Relaxed structures: Zr6RuTeSe

In Zr6RuTeSe, every Zr atom was replaced by Ti or Hf. Each began in the structure of Zr6RuTeSe, and the atoms and the lattice relaxed within its symmetry.

Zr6RuTeSe (P-6), relaxed in r2SCAN-L (VASP):
{"group": "P-6", "cell": {"a": 7.768, "c": 3.599}, "sites": [["Ru", "1a", 0, 0, 0], ["Se", "1d", "1/3", "2/3", 0.5], ["Te", "1f", "2/3", "1/3", 0.5], ["Zr", "3j", 0.0166, 0.4188, 0], ["Zr", "3k", 0.005, 0.7512, 0.5]]}

Ti6RuTeSe (P-6), relaxed in PBEsol (VASP):
{"group": "P-6", "cell": {"a": 7.145, "c": 3.351}, "sites": [["Ru", "1a", 0, 0, 0], ["Se", "1d", "1/3", "2/3", 0.5], ["Te", "1f", "2/3", "1/3", 0.5], ["Ti", "3j", 0.0231, 0.4191, 0], ["Ti", "3k", 0.0089, 0.7496, 0.5]]}

Ti6RuTeSe (P-6), relaxed in r2SCAN-L (VASP):
{"group": "P-6", "cell": {"a": 7.21, "c": 3.404}, "sites": [["Ru", "1a", 0, 0, 0], ["Se", "1d", "1/3", "2/3", 0.5], ["Te", "1f", "2/3", "1/3", 0.5], ["Ti", "3j", 0.0215, 0.4192, 0], ["Ti", "3k", 0.0085, 0.7499, 0.5]]}

Ti6RuTeSe (P-6), relaxed in HSE06 (our DFT code):
{"group": "P-6", "cell": {"a": 7.188, "c": 3.34}, "sites": [["Ru", "1a", 0, 0, 0], ["Se", "1d", "1/3", "2/3", 0.5], ["Te", "1f", "2/3", "1/3", 0.5], ["Ti", "3j", 0.0215, 0.422, 0], ["Ti", "3k", 0.0097, 0.7483, 0.5]]}

Hf6RuTeSe (P-6), relaxed in PBEsol (VASP):
{"group": "P-6", "cell": {"a": 7.634, "c": 3.481}, "sites": [["Hf", "3j", 0.0187, 0.4149, 0], ["Hf", "3k", 0.0047, 0.7496, 0.5], ["Ru", "1a", 0, 0, 0], ["Se", "1d", "1/3", "2/3", 0.5], ["Te", "1f", "2/3", "1/3", 0.5]]}

Hf6RuTeSe (P-6), relaxed in r2SCAN-L (VASP):
{"group": "P-6", "cell": {"a": 7.715, "c": 3.511}, "sites": [["Hf", "3j", 0.0176, 0.4144, 0], ["Hf", "3k", 0.004, 0.7495, 0.5], ["Ru", "1a", 0, 0, 0], ["Se", "1d", "1/3", "2/3", 0.5], ["Te", "1f", "2/3", "1/3", 0.5]]}

Hf6RuTeSe (P-6), relaxed in HSE06 (our DFT code):
{"group": "P-6", "cell": {"a": 7.709, "c": 3.509}, "sites": [["Hf", "3j", 0.017, 0.4153, 0], ["Hf", "3k", 0.0041, 0.751, 0.5], ["Ru", "1a", 0, 0, 0], ["Se", "1d", "1/3", "2/3", 0.5], ["Te", "1f", "2/3", "1/3", 0.5]]}

Ti6RuTeSe (P-6), held on the lattice of Zr6RuTeSe, relaxed in r2SCAN (our DFT code):
{"group": "P-6", "cell": {"a": 7.752, "c": 3.598}, "sites": [["Ru", "1a", 0, 0, 0], ["Se", "1d", "1/3", "2/3", 0.5], ["Te", "1f", "2/3", "1/3", 0.5], ["Ti", "3j", 0.0338, 0.4173, 0], ["Ti", "3k", 0.0091, 0.7622, 0.5]]}

Ti6RuTeSe (P-6), held on the lattice of Zr6RuTeSe, relaxed in PBEsol (VASP):
{"group": "P-6", "cell": {"a": 7.676, "c": 3.555}, "sites": [["Ru", "1a", 0, 0, 0], ["Se", "1d", "1/3", "2/3", 0.5], ["Te", "1f", "2/3", "1/3", 0.5], ["Ti", "3j", 0.0346, 0.4165, 0], ["Ti", "3k", 0.0086, 0.76, 0.5]]}

Ti6RuTeSe (P-6), held on the lattice of Zr6RuTeSe, relaxed in r2SCAN-L (VASP):
{"group": "P-6", "cell": {"a": 7.768, "c": 3.599}, "sites": [["Ru", "1a", 0, 0, 0], ["Se", "1d", "1/3", "2/3", 0.5], ["Te", "1f", "2/3", "1/3", 0.5], ["Ti", "3j", 0.0353, 0.4163, 0], ["Ti", "3k", 0.0088, 0.7609, 0.5]]}

Ti6RuTeSe (P-6), held on the lattice of Zr6RuTeSe, relaxed in HSE06 (our DFT code):
{"group": "P-6", "cell": {"a": 7.73, "c": 3.57}, "sites": [["Ru", "1a", 0, 0, 0], ["Se", "1d", "1/3", "2/3", 0.5], ["Te", "1f", "2/3", "1/3", 0.5], ["Ti", "3j", 0.0339, 0.4215, 0], ["Ti", "3k", 0.0119, 0.7625, 0.5]]}
